Relaxed point defects in PrNbO4 (C2/c)

Each is one defect in a periodic cell, named by the atoms that it adds and removes. Nearby atoms may have rearranged, and its site needn't be the most stable one. Unless it was free, the lattice is the bulk crystal's, which may come from another functional.

One O vacancy (Nb10O39Pr10), loosely relaxed in r2SCAN:
59
Lattice="-3.2957 -5.7361 7.7867 -3.2957 5.7361 7.7867 -7.5782 -5.7361 -3.8563" pbc="T T T"
O -8.507 -5.362 -0.719
O -4.28 -2.394 -0.601
O -6.842 -3.374 0.663
O -2.546 -0.382 0.706
O -6.281 -6.11 0.77
Nb -8.296 -4.524 1.005
Pr -4.584 -4.272 0.998
O -9.701 -3.324 1.336
O -8.568 -8.107 2.645
O -4.87 -2.387 2.585
O -8.085 -5.371 2.746
O -4.307 0.368 2.655
Nb -10.007 -6.923 2.946
Pr -9.987 -1.478 2.946
Pr -2.619 -1.473 2.911
Nb -6.309 -1.243 2.94
O -4.652 -5.372 3.176
O -7.751 -2.383 3.308
O -10.268 -3.403 4.532
O -2.924 -3.361 4.5
O -6.037 -0.369 4.635
Nb -4.361 -4.498 4.868
Pr -8.035 -4.26 4.901
Nb -8.055 1.243 4.898
Pr -4.353 1.47 4.852
O -6.36 -6.104 5.149
O -10.068 -0.392 5.143
O -2.652 -0.317 5.062
O -5.799 -3.347 5.241
O -9.501 -9.101 5.268
O -8.357 -2.382 6.501
O -4.656 3.327 6.491
O -11.39 -5.359 6.565
O -4.056 -5.358 6.556
O -7.792 0.365 6.595
Pr -9.829 -7.234 6.845
Nb -6.116 -7.016 6.825
Pr -6.099 -1.471 6.829
Nb -9.806 -1.241 6.847
O -4.343 0.345 7.039
O -8.169 -5.372 7.069
O -11.25 -2.389 7.177
O -3.854 -2.336 7.232
O -6.423 -3.363 8.409
Pr -4.162 -4.26 8.742
Nb -4.16 1.237 8.742
Nb -7.881 -4.489 8.756
Pr -11.558 -4.249 8.795
O -9.893 -6.114 9.034
O -6.157 -0.365 9.011
O -9.319 -3.346 9.125
O -5.63 2.366 9.116
O -4.489 -2.394 10.358
Pr -9.65 -1.477 10.744
Nb -5.936 -1.263 10.701
O -11.622 -5.356 10.988
O -7.389 -2.389 11.049
O -9.904 -3.348 12.352
O -5.633 -0.374 12.374

One O vacancy (Nb10O39Pr10, charge -2), loosely relaxed in r2SCAN:
59
Lattice="-3.2957 -5.7361 7.7867 -3.2957 5.7361 7.7867 -7.5782 -5.7361 -3.8563" pbc="T T T"
O -8.4 -5.42 -0.759
O -4.282 -2.378 -0.596
O -6.873 -3.382 0.607
O -2.534 -0.411 0.733
O -6.294 -6.127 0.803
Nb -8.321 -4.573 1.017
Pr -4.6 -4.262 1.005
O -9.696 -3.298 1.326
O -8.63 -8.054 2.509
O -4.873 -2.365 2.572
O -4.301 0.366 2.66
O -8.002 -5.304 2.786
Pr -9.973 -1.492 2.938
Pr -2.598 -1.498 2.93
Nb -6.313 -1.215 2.921
Nb -10.085 -6.81 3.048
O -4.653 -5.371 3.165
O -7.74 -2.368 3.317
O -10.229 -3.442 4.489
O -2.962 -3.364 4.497
O -6.057 -0.357 4.635
Pr -4.336 1.487 4.831
Nb -4.369 -4.541 4.88
Pr -8.021 -4.261 4.923
Nb -8.05 1.185 4.896
O -2.558 -0.228 5.026
O -9.998 -0.4 5.105
O -6.288 -6.084 5.171
O -9.478 -9.128 5.26
O -5.782 -3.349 5.251
O -8.352 -2.375 6.52
O -4.649 3.318 6.508
O -11.457 -5.364 6.631
O -4.059 -5.369 6.599
O -7.807 0.353 6.63
Pr -9.857 -7.216 6.788
Nb -6.104 -7.021 6.845
Pr -6.075 -1.48 6.825
Nb -9.81 -1.212 6.857
O -4.385 0.362 6.942
O -8.151 -5.378 7.065
O -11.233 -2.407 7.138
O -3.853 -2.343 7.323
O -6.425 -3.393 8.402
Nb -4.113 1.181 8.721
Nb -7.901 -4.494 8.758
Pr -4.143 -4.269 8.757
Pr -11.591 -4.212 8.802
O -9.867 -6.097 9.004
O -6.178 -0.39 8.985
O -9.329 -3.343 9.142
O -5.664 2.292 9.159
O -4.522 -2.392 10.337
Nb -5.946 -1.229 10.697
Pr -9.753 -1.496 10.775
O -11.594 -5.372 10.946
O -7.402 -2.358 11.048
O -9.913 -3.353 12.369
O -5.699 -0.349 12.406

One O vacancy (Nb10O39Pr10, charge -1, atomic moments summing to 0.8 μB), loosely relaxed in r2SCAN:
59
Lattice="-3.2957 -5.7361 7.7867 -3.2957 5.7361 7.7867 -7.5782 -5.7361 -3.8563" pbc="T T T"
O -8.431 -5.394 -0.752
O -4.288 -2.39 -0.593
O -6.863 -3.385 0.632
O -2.528 -0.404 0.716
Nb -8.32 -4.554 1.01
Pr -4.596 -4.272 1.005
O -9.694 -3.297 1.325
O -8.602 -8.085 2.532
O -4.873 -2.378 2.581
O -4.301 0.362 2.655
O -8.025 -5.316 2.768
Pr -9.98 -1.48 2.936
Pr -2.601 -1.478 2.926
Nb -6.312 -1.233 2.933
Nb -10.056 -6.849 3.016
O -4.658 -5.38 3.174
O -7.746 -2.373 3.32
O -10.252 -3.416 4.502
O -2.952 -3.359 4.489
O -6.04 -0.366 4.635
Pr -4.336 1.473 4.841
Nb -4.367 -4.519 4.872
Pr -8.038 -4.266 4.919
Nb -8.056 1.214 4.901
O -2.56 -0.241 5.034
O -10.019 -0.392 5.119
O -6.33 -6.097 5.168
O -5.794 -3.354 5.246
O -9.486 -9.118 5.27
O -8.354 -2.379 6.515
O -4.651 3.322 6.495
O -4.043 -5.358 6.571
O -11.408 -5.345 6.595
O -7.798 0.353 6.613
Pr -9.851 -7.221 6.818
Nb -6.114 -7.029 6.837
Pr -6.071 -1.48 6.83
Nb -9.805 -1.224 6.849
O -4.376 0.356 6.983
O -8.161 -5.377 7.078
O -11.236 -2.397 7.143
O -3.86 -2.345 7.313
O -6.426 -3.377 8.412
O -9.581 -0.39 8.574
Pr -4.152 -4.263 8.746
Nb -4.131 1.21 8.725
Nb -7.893 -4.487 8.762
Pr -11.58 -4.223 8.802
O -9.887 -6.11 9.025
O -6.171 -0.382 9.002
O -9.328 -3.347 9.134
O -5.645 2.325 9.132
O -4.513 -2.388 10.355
Nb -5.96 -1.256 10.7
Pr -9.731 -1.492 10.763
O -11.602 -5.365 10.972
O -7.413 -2.385 11.041
O -9.911 -3.356 12.369
O -5.666 -0.362 12.38

One O vacancy (Nb10O39Pr10, charge +1, atomic moments summing to 0.6 μB), loosely relaxed in r2SCAN:
59
Lattice="-3.2957 -5.7361 7.7867 -3.2957 5.7361 7.7867 -7.5782 -5.7361 -3.8563" pbc="T T T"
O -8.594 -5.307 -0.709
O -4.252 -2.399 -0.66
O -6.852 -3.327 0.58
O -2.54 -0.413 0.706
Pr -4.577 -4.251 0.931
Nb -8.251 -4.518 1.004
O -9.671 -3.352 1.348
O -4.866 -2.4 2.544
O -8.542 -8.151 2.649
O -7.964 -5.388 2.707
O -4.267 0.381 2.651
Pr -2.623 -1.488 2.916
Nb -6.301 -1.26 2.936
Nb -9.988 -6.996 2.967
Pr -9.989 -1.499 2.983
O -7.753 -2.392 3.296
O -2.93 -3.348 4.543
O -10.316 -3.392 4.603
O -5.98 -0.388 4.604
O -9.75 -6.107 4.666
Pr -4.334 1.473 4.845
Nb -4.365 -4.498 4.887
Pr -8.049 -4.274 4.878
Nb -8.062 1.317 4.89
O -6.319 -6.085 5.112
O -2.665 -0.391 5.132
O -5.802 -3.348 5.206
O -10.135 -0.423 5.166
O -9.555 -9.072 5.281
O -8.342 -2.405 6.494
O -7.784 0.377 6.53
O -4.636 3.342 6.457
O -11.629 -5.551 6.6
O -4.102 -5.36 6.587
Nb -6.081 -6.998 6.797
Pr -6.108 -1.474 6.788
Nb -9.804 -1.289 6.836
Pr -9.752 -7.171 6.859
O -4.432 0.385 7.046
O -8.128 -5.372 7.078
O -11.26 -2.409 7.219
O -3.869 -2.38 7.189
O -6.372 -3.358 8.429
O -9.559 -0.351 8.502
Pr -4.174 -4.314 8.711
Nb -7.844 -4.471 8.768
Pr -11.552 -4.263 8.825
Nb -4.186 1.19 8.753
O -9.889 -6.093 9.045
O -6.194 -0.353 8.953
O -9.293 -3.335 9.121
O -5.607 2.353 9.112
Pr -9.586 -1.474 10.708
Nb -5.988 -1.051 10.727
O -7.843 0.352 10.937
O -11.644 -5.345 11.027
O -7.273 -2.374 11.03
O -9.877 -3.324 12.319
O -5.684 -0.328 12.47

One O vacancy (Nb24O95Pr24, charge +2), relaxed in r2SCAN:
143
Lattice="0.5921 -5.7361 11.6578 -7.3808 11.4722 0.0297 -7.3808 -11.4722 0.0297" pbc="T T T"
O -6.808 8.123 0.641
O -6.845 -3.42 0.734
O -2.539 -0.407 0.696
O -10.498 2.38 0.701
O -3.033 2.378 0.686
O -6.211 5.361 0.743
O -6.292 -6.087 0.812
O -9.909 -0.397 0.786
Pr -8.225 -10.098 0.876
Pr -11.954 -4.226 0.919
Nb -8.26 -4.609 1.019
Pr -4.554 -4.26 0.996
Nb -4.516 1.256 0.988
Pr -8.237 1.448 1.017
Nb -8.25 6.98 0.998
Nb -11.96 1.269 1.053
O -10.327 -6.113 1.157
O -2.313 -3.36 1.33
O -13.965 -0.411 1.268
O -6.59 -0.411 1.268
O -10.261 5.359 1.281
O -6.056 -9.085 1.407
O -9.678 -3.454 1.432
O -5.975 2.374 1.365
O -12.236 -2.418 2.631
O -4.856 -2.393 2.598
O -8.523 3.335 2.607
O -8.247 -5.746 2.704
O -11.691 0.353 2.72
O -4.267 0.385 2.673
O -7.958 6.097 2.692
Pr -2.617 -1.459 2.91
Pr -6.341 4.24 2.918
Pr -6.183 -7.18 2.985
Nb -10.312 -6.541 3.023
Pr -9.991 -1.494 2.97
Nb -13.667 -1.259 2.962
Nb -6.321 -1.28 2.957
Nb -9.964 4.481 2.96
O -8.39 -10.997 3.132
O -4.625 -5.371 3.201
O -11.874 -5.345 3.182
O -8.319 0.349 3.221
O -3.94 3.409 3.232
O -7.758 -2.443 3.32
O -0.376 -2.363 3.263
O -11.41 3.338 3.319
O -6.663 -9.059 4.442
O -2.913 -3.339 4.533
O -6.58 2.391 4.524
O -6.093 -11.822 4.623
O -2.318 -6.113 4.612
O -10.327 -3.343 4.61
O -6.021 -0.377 4.624
O -9.81 -6.01 4.792
Nb -8.064 -10.246 4.873
Nb -4.361 -4.466 4.893
Nb -8.036 1.252 4.891
Pr -11.759 1.457 4.917
Pr -4.335 1.477 4.865
Pr -8.062 7.221 4.873
Nb -11.77 -4.447 5.037
Pr -8.061 -4.256 4.955
O -6.398 -6.091 5.14
O -2.642 -0.351 5.107
O -6.235 5.431 5.088
O -9.465 -9.041 5.174
O -5.817 -3.345 5.237
O -10.102 -0.392 5.162
O -9.5 2.369 5.233
O -13.208 -3.305 5.279
O -4.682 -8.114 6.447
O -8.365 -2.398 6.508
O -0.973 -2.398 6.467
O -4.645 3.384 6.456
O -7.777 -11.082 6.59
O -4.091 -5.361 6.563
O -7.786 0.367 6.574
O -11.481 -5.289 6.696
Pr -6.131 -12.923 6.85
Pr -2.426 -7.225 6.802
Nb -6.116 -6.973 6.839
Pr -6.112 -1.471 6.83
Nb -2.42 -1.257 6.799
Nb -6.106 4.503 6.809
Pr -9.788 -7.21 6.898
Nb -9.816 -1.254 6.854
O -4.433 0.375 7.036
O -8.086 6.085 7.036
O -8.108 -5.364 7.117
O -11.835 0.381 7.117
O -7.543 3.35 7.129
O -7.555 -8.121 7.176
O -11.266 -2.388 7.209
O -3.866 -2.39 7.159
O -10.096 -9.097 8.429
O -6.405 -3.352 8.444
O -10.104 2.384 8.447
O -5.825 -6.129 8.54
O -13.797 -3.356 8.473
O -9.547 -0.371 8.542
O -2.145 -0.386 8.486
O -5.839 5.344 8.507
Nb -0.468 -4.516 8.706
Nb -4.168 1.238 8.732
Nb -4.163 -10.231 8.782
Pr -7.853 -9.999 8.764
Nb -7.855 -4.477 8.806
Pr -4.169 -4.28 8.768
Pr -7.856 1.463 8.764
Pr -11.549 -4.241 8.866
O -6.194 -11.867 9.05
O -2.48 -6.128 8.985
O -6.181 -0.389 9.019
O -5.615 -9.101 9.125
O -9.874 -6.092 9.063
O -1.91 -3.387 9.09
O -5.611 2.376 9.09
O -9.305 -3.341 9.156
O -8.153 -8.131 10.391
O -0.185 -5.395 10.405
O -4.454 -2.414 10.384
O -3.902 0.356 10.415
O -8.154 3.329 10.361
O -3.925 -11.12 10.482
O -7.587 -5.374 10.486
O -11.855 -2.385 10.463
Nb -5.908 -12.703 10.747
Pr -5.918 -7.229 10.737
Nb -9.577 -6.974 10.742
Nb -2.234 -7.023 10.669
Pr -9.59 -1.473 10.741
Pr -2.229 -1.501 10.654
Nb -5.9 -1.261 10.71
Pr -5.903 4.238 10.686
O -7.934 -11.093 10.961
O -3.684 -8.152 11.042
O -4.224 -5.372 10.969
O -11.642 -5.348 11.029
O -7.926 0.37 10.971
O -7.359 -13.837 11.127
O -11.035 -8.118 11.07
O -7.346 -2.39 11.085

One O vacancy (Nb10O39Pr10, charge +2), loosely relaxed in HSE06:
59
Lattice="-3.2957 -5.7361 7.7867 -3.2957 5.7361 7.7867 -7.5782 -5.7361 -3.8563" pbc="T T T"
O -8.609 -5.305 -0.712
O -4.202 -2.375 -0.668
O -6.886 -3.33 0.509
O -6.268 -6.081 0.719
O -2.497 -0.458 0.715
Pr -4.594 -4.216 0.859
Nb -8.25 -4.532 0.995
O -9.662 -3.374 1.333
O -4.882 -2.37 2.512
O -8.561 -8.141 2.644
O -4.244 0.405 2.645
O -7.959 -5.378 2.714
Pr -2.624 -1.5 2.918
Nb -6.309 -1.245 2.926
Nb -10.007 -6.998 2.977
Pr -9.972 -1.522 3
O -7.746 -2.378 3.311
O -10.334 -3.457 4.629
O -2.96 -3.365 4.568
O -5.976 -0.385 4.591
O -9.756 -6.121 4.684
Pr -4.329 1.463 4.849
Pr -8.058 -4.272 4.876
Nb -8.05 1.314 4.881
Nb -4.39 -4.471 4.971
O -6.239 -6.058 5.085
O -2.665 -0.407 5.143
O -5.818 -3.347 5.244
O -10.132 -0.467 5.172
O -9.543 -9.094 5.298
O -4.617 3.361 6.444
O -8.348 -2.406 6.515
O -7.782 0.382 6.515
O -11.738 -5.751 6.569
O -4.104 -5.351 6.626
Nb -6.038 -6.975 6.79
Pr -6.128 -1.468 6.78
Pr -9.647 -7.146 6.874
Nb -9.809 -1.303 6.85
O -4.434 0.381 7.036
O -8.076 -5.363 7.082
O -3.876 -2.375 7.212
O -11.259 -2.411 7.252
O -6.32 -3.379 8.467
Pr -4.135 -4.382 8.706
Nb -7.812 -4.452 8.776
Nb -4.19 1.12 8.754
Pr -11.549 -4.264 8.861
O -6.263 -0.363 8.896
O -9.914 -6.095 9.03
O -9.272 -3.349 9.153
O -5.598 2.264 9.168
Pr -9.667 -1.484 10.698
Nb -6.238 -0.778 10.761
O -7.805 0.408 10.917
O -11.651 -5.343 11.029
O -7.225 -2.291 11.018
O -9.87 -3.336 12.295
O -5.714 -0.287 12.524

One O vacancy (Nb10O39Pr10, charge +1, atomic moments summing to 0.6 μB), loosely relaxed in HSE06:
59
Lattice="-3.2957 -5.7361 7.7867 -3.2957 5.7361 7.7867 -7.5782 -5.7361 -3.8563" pbc="T T T"
O -8.605 -5.294 -0.719
O -4.24 -2.382 -0.645
O -6.856 -3.339 0.559
O -2.528 -0.427 0.704
Pr -4.577 -4.253 0.932
Nb -8.252 -4.513 0.988
O -9.671 -3.368 1.348
O -4.866 -2.375 2.528
O -8.547 -8.131 2.635
O -7.959 -5.369 2.695
O -4.256 0.393 2.652
Pr -2.621 -1.485 2.917
Nb -6.301 -1.256 2.935
Nb -9.989 -6.993 2.969
Pr -9.984 -1.501 2.976
O -4.589 -5.354 3.154
O -7.75 -2.369 3.307
O -2.934 -3.365 4.534
O -10.317 -3.418 4.593
O -5.97 -0.401 4.603
O -9.734 -6.12 4.666
Pr -4.336 1.467 4.849
Nb -4.368 -4.496 4.884
Pr -8.047 -4.274 4.874
Nb -8.062 1.314 4.892
O -6.337 -6.1 5.117
O -2.67 -0.399 5.135
O -5.802 -3.367 5.223
O -10.141 -0.445 5.161
O -9.553 -9.092 5.294
O -4.633 3.357 6.448
O -8.341 -2.388 6.487
O -7.774 0.387 6.529
O -11.614 -5.56 6.594
O -4.096 -5.359 6.58
Nb -6.073 -6.999 6.796
Pr -6.105 -1.473 6.793
Nb -9.802 -1.289 6.834
Pr -9.712 -7.162 6.865
O -8.132 -5.357 7.086
O -4.444 0.392 7.051
O -11.255 -2.392 7.229
O -3.864 -2.363 7.204
O -6.361 -3.379 8.432
O -9.555 -0.358 8.496
Pr -4.163 -4.345 8.686
Nb -7.837 -4.467 8.776
Pr -11.553 -4.264 8.828
Nb -4.184 1.181 8.756
O -9.901 -6.1 9.047
O -6.211 -0.369 8.961
O -9.287 -3.351 9.137
O -5.604 2.326 9.127
Pr -9.601 -1.468 10.708
Nb -6.011 -1.042 10.735
O -11.656 -5.332 11.031
O -7.292 -2.345 11.052
O -9.882 -3.342 12.308
O -5.68 -0.331 12.469

One O vacancy (Nb10O39Pr10), relaxed in HSE06:
59
Lattice="-3.2957 -5.7361 7.7867 -3.2957 5.7361 7.7867 -7.5782 -5.7361 -3.8563" pbc="T T T"
O -8.544 -5.333 -0.714
O -4.256 -2.374 -0.586
O -6.812 -3.36 0.616
O -2.524 -0.397 0.716
Nb -8.258 -4.485 0.98
Pr -4.566 -4.271 0.998
O -9.696 -3.361 1.349
O -8.544 -8.107 2.589
O -4.862 -2.354 2.574
O -7.993 -5.352 2.671
O -4.277 0.383 2.666
Nb -9.985 -6.984 2.942
Pr -9.999 -1.478 2.939
Pr -2.617 -1.474 2.914
Nb -6.312 -1.244 2.943
O -4.834 -5.227 3.197
O -7.758 -2.368 3.301
O -2.922 -3.38 4.49
O -9.72 -6.133 4.64
O -10.311 -3.398 4.554
O -6.028 -0.379 4.625
Nb -4.403 -4.451 4.864
Pr -8.058 -4.269 4.877
Nb -8.061 1.258 4.899
Pr -4.362 1.474 4.855
O -10.087 -0.405 5.145
O -2.7 -0.387 5.108
O -6.432 -6.135 5.15
O -9.525 -9.11 5.28
O -5.836 -3.336 5.277
O -4.095 -5.365 6.533
O -8.351 -2.376 6.49
O -4.658 3.357 6.455
O -11.479 -5.437 6.594
O -7.772 0.385 6.577
Nb -6.103 -7 6.819
Pr -6.107 -1.464 6.841
Nb -9.802 -1.262 6.835
Pr -9.774 -7.196 6.854
O -8.148 -5.334 7.101
O -4.453 0.382 7.063
O -11.25 -2.378 7.201
O -3.849 -2.379 7.155
O -6.375 -3.361 8.449
O -9.53 -0.385 8.516
Pr -4.16 -4.3 8.71
Nb -7.848 -4.468 8.783
Pr -11.554 -4.281 8.791
Nb -4.171 1.204 8.764
O -9.89 -6.116 9.046
O -9.301 -3.363 9.141
O -6.163 -0.412 9.053
O -5.606 2.337 9.13
Pr -9.582 -1.463 10.722
Nb -5.837 -1.287 10.719
O -11.644 -5.338 11
O -7.321 -2.383 11.067
O -9.912 -3.361 12.323
O -5.583 -0.422 12.399

One O vacancy (Nb10O39Pr10, charge -1, atomic moments summing to 0.9 μB), loosely relaxed in HSE06:
59
Lattice="-3.2957 -5.7361 7.7867 -3.2957 5.7361 7.7867 -7.5782 -5.7361 -3.8563" pbc="T T T"
O -8.53 -5.343 -0.717
O -4.259 -2.371 -0.58
O -6.791 -3.375 0.639
O -2.556 -0.386 0.737
Nb -8.264 -4.474 0.971
Pr -4.539 -4.287 0.996
O -9.695 -3.35 1.361
O -8.554 -8.099 2.586
O -4.861 -2.358 2.566
O -8.01 -5.347 2.666
O -4.298 0.372 2.663
Nb -9.989 -6.96 2.928
Pr -10.024 -1.467 2.935
Pr -2.62 -1.475 2.909
Nb -6.311 -1.251 2.939
O -4.817 -5.24 3.178
O -7.763 -2.363 3.308
O -10.33 -3.422 4.546
O -2.932 -3.367 4.492
O -9.725 -6.141 4.643
O -6.03 -0.382 4.619
Pr -4.356 1.508 4.823
Nb -4.373 -4.497 4.859
Pr -8.065 -4.276 4.874
Nb -8.071 1.249 4.901
O -6.442 -6.145 5.14
O -2.68 -0.375 5.076
O -10.085 -0.4 5.151
O -9.527 -9.12 5.288
O -5.818 -3.375 5.26
O -8.351 -2.374 6.474
O -4.682 3.359 6.472
O -11.457 -5.399 6.613
O -4.151 -5.369 6.571
O -7.766 0.377 6.579
Nb -6.117 -6.983 6.826
Pr -6.086 -1.467 6.823
Nb -9.803 -1.264 6.836
Pr -9.819 -7.21 6.856
O -4.393 0.368 7.02
O -8.151 -5.332 7.092
O -3.837 -2.377 7.139
O -11.255 -2.369 7.207
O -6.403 -3.36 8.421
O -9.518 -0.394 8.517
Pr -4.181 -4.268 8.746
Nb -7.861 -4.474 8.776
Pr -11.59 -4.294 8.793
Nb -4.193 1.171 8.758
O -9.901 -6.123 9.046
O -6.083 -0.378 8.97
O -9.322 -3.376 9.125
O -5.602 2.344 9.131
Pr -9.553 -1.48 10.725
Nb -5.817 -1.264 10.703
O -11.649 -5.34 11.001
O -7.388 -2.372 11.124
O -9.926 -3.371 12.322
O -5.661 -0.378 12.477

One O vacancy (Nb10O39Pr10, charge -2), loosely relaxed in HSE06:
59
Lattice="-3.2957 -5.7361 7.7867 -3.2957 5.7361 7.7867 -7.5782 -5.7361 -3.8563" pbc="T T T"
O -8.532 -5.299 -0.733
O -4.256 -2.361 -0.607
O -6.816 -3.362 0.653
O -2.579 -0.368 0.728
Nb -8.261 -4.491 0.987
Pr -4.495 -4.228 0.971
O -9.686 -3.358 1.384
O -8.524 -8.08 2.599
O -4.862 -2.346 2.572
O -7.991 -5.356 2.674
O -4.273 0.397 2.667
Nb -9.994 -6.956 2.923
Pr -2.596 -1.488 2.884
Pr -10.062 -1.513 2.965
Nb -6.323 -1.268 2.951
O -4.842 -5.205 3.181
O -7.786 -2.37 3.325
O -10.365 -3.497 4.487
O -2.931 -3.319 4.519
O -6.011 -0.389 4.616
O -9.716 -6.191 4.66
Pr -4.313 1.475 4.833
Nb -4.343 -4.495 4.861
Pr -8.155 -4.274 4.875
Nb -8.046 1.271 4.891
O -2.612 -0.372 5.047
O -6.475 -6.173 5.124
O -10.113 -0.422 5.152
O -9.518 -9.129 5.299
O -5.814 -3.391 5.277
O -4.701 3.344 6.433
O -8.343 -2.378 6.482
O -7.746 0.382 6.544
O -4.188 -5.397 6.593
Nb -6.116 -6.969 6.804
O -11.474 -5.424 6.758
Pr -6.05 -1.472 6.818
Nb -9.792 -1.265 6.842
Pr -9.876 -7.211 6.875
O -4.311 0.224 6.944
O -8.165 -5.321 7.112
O -3.798 -2.437 7.109
O -11.234 -2.35 7.264
O -6.36 -3.335 8.42
O -9.502 -0.384 8.509
Pr -4.16 -4.279 8.718
Nb -7.821 -4.461 8.776
Pr -11.591 -4.282 8.825
Nb -4.293 1.007 8.776
O -6.238 -0.248 8.974
O -9.918 -6.121 9.083
O -9.278 -3.363 9.145
O -5.615 2.346 9.264
Pr -9.506 -1.461 10.709
Nb -5.693 -1.164 10.657
O -11.677 -5.347 11.021
O -7.202 -2.334 11.037
O -9.876 -3.38 12.281
O -5.786 -0.266 12.449
